Relaxed point defects in Ti4Mo5Al23 (P4/mmm)

Each is one defect in a periodic cell, named by the atoms that it adds and removes. Nearby atoms may have rearranged, and its site needn't be the most stable one. Unless it was free, the lattice is the bulk crystal's, which may come from another functional.

One Mo vacancy (Al46Mo9Ti8, net moment 0.3 μB), relaxed in r2SCAN:
63
Lattice="0 0 8.3198 7.6557 -7.6557 8.3198 7.6557 7.6557 8.3198" pbc="T T T"
Ti 0 0 0
Al 1.883 0 2.147
Al 3.828 -3.828 4.16
Mo 1.961 -1.961 4.16
Al 3.794 0 4.16
Mo 1.961 1.961 4.16
Al 3.828 3.828 4.16
Al 5.738 -3.836 6.24
Al 3.819 -1.918 6.24
Al 1.883 0 6.173
Al 3.819 1.918 6.24
Al 5.738 3.836 6.24
Al 5.757 -5.757 8.32
Ti 3.828 -3.828 8.32
Ti 7.656 -3.811 8.32
Al 1.899 -1.899 8.32
Al 5.742 -1.914 8.32
Ti 3.845 0 8.32
Ti 7.656 0 8.32
Al 1.899 1.899 8.32
Al 5.742 1.914 8.32
Ti 3.828 3.828 8.32
Ti 7.656 3.811 8.32
Al 5.757 5.757 8.32
Al 5.738 -3.836 10.399
Al 3.819 -1.918 10.399
Al 7.656 -1.934 10.427
Al 5.722 0 10.427
Al 9.589 0 10.427
Al 3.819 1.918 10.399
Al 7.656 1.934 10.427
Al 5.738 3.836 10.399
Al 7.656 -5.772 10.466
Al 7.656 5.772 10.466
Mo 5.695 -5.695 12.48
Al 7.656 -3.862 12.48
Mo 5.712 -1.943 12.48
Mo 9.599 -1.943 12.48
Mo 7.656 0 12.48
Mo 5.712 1.943 12.48
Mo 9.599 1.943 12.48
Al 7.656 3.862 12.48
Mo 5.695 5.695 12.48
Al 7.656 -5.772 14.493
Al 7.656 -1.934 14.532
Al 5.722 0 14.532
Al 9.589 0 14.532
Al 7.656 1.934 14.532
Al 7.656 5.772 14.493
Al 9.573 -3.836 14.56
Al 11.492 -1.918 14.56
Al 11.492 1.918 14.56
Al 9.573 3.836 14.56
Al 9.57 -1.914 16.64
Ti 11.466 0 16.64
Al 9.57 1.914 16.64
Al 9.573 -3.836 18.719
Al 11.492 -1.918 18.719
Al 11.492 1.918 18.719
Al 9.573 3.836 18.719
Al 13.428 0 18.786
Al 11.517 0 20.799
Al 13.428 0 22.813
